Relaxed point defects in SrY2S4 (Fd-3m)

Each is one defect in a periodic cell, named by the atoms that it adds and removes. Nearby atoms may have rearranged, and its site needn't be the most stable one. Unless it was free, the lattice is the bulk crystal's, which may come from another functional.

One interstitial H atom (HS32Sr8Y16, charge +1), loosely relaxed in r2SCAN:
57
Lattice="0 0 11.6856 0 -11.6856 0 11.6856 0 0" pbc="T T T"
S 8.619 -11.502 0.214
S 6.056 -8.907 0.197
S 2.745 -5.623 0.185
S 0.156 -3.031 0.193
Sr 1.25 -10.367 1.325
Sr 7.29 -4.38 1.445
S 0.21 -5.66 2.734
S 5.989 -11.436 2.768
S 8.692 -8.918 2.762
S 2.726 -2.992 2.755
Y 6.037 -8.694 2.917
Y 2.922 -5.607 2.882
Y 11.625 -2.907 2.944
H 3.789 -10.057 2.955
Y 8.754 -0.005 2.966
S 3.091 -8.907 3.076
S 5.622 -6.01 3.077
S 8.894 -2.747 3.107
S 11.474 -0.188 3.168
Sr 10.286 -7.26 4.431
Sr 4.421 -1.438 4.421
S 5.653 -8.598 5.636
S 3.035 -6.107 5.565
S 11.484 -2.779 5.692
S 8.904 -0.191 5.709
Y 5.806 -5.856 5.857
Y 8.732 -2.943 5.859
Y 11.654 -0.029 5.908
S 2.731 -11.54 6.045
S 0.193 -8.962 6.031
Y 2.923 -8.821 5.964
S 8.542 -5.692 6.003
S 5.98 -3.128 6.03
Sr 7.283 -10.205 7.313
Sr 1.494 -4.41 7.269
S 0.174 -11.491 8.649
S 2.756 -8.939 8.642
S 5.976 -5.689 8.59
S 8.551 -3.124 8.59
Y 11.678 -8.738 8.767
Y 8.74 -5.856 8.752
Y 5.822 -2.933 8.776
Y 2.924 -0.011 8.785
S 8.942 -8.599 8.938
S 11.5 -5.987 8.911
S 3.074 -2.75 8.938
S 5.674 -0.178 8.946
Sr 10.17 -1.475 10.197
Sr 4.382 -7.296 10.279
S 11.521 -8.509 11.498
S 8.934 -5.999 11.503
S 5.656 -2.724 11.525
S 3.13 -0.143 11.527
Y 5.875 -11.665 11.681
Y 8.793 -8.747 11.668
Y 11.67 -5.775 11.655
Y 2.908 -2.871 11.656
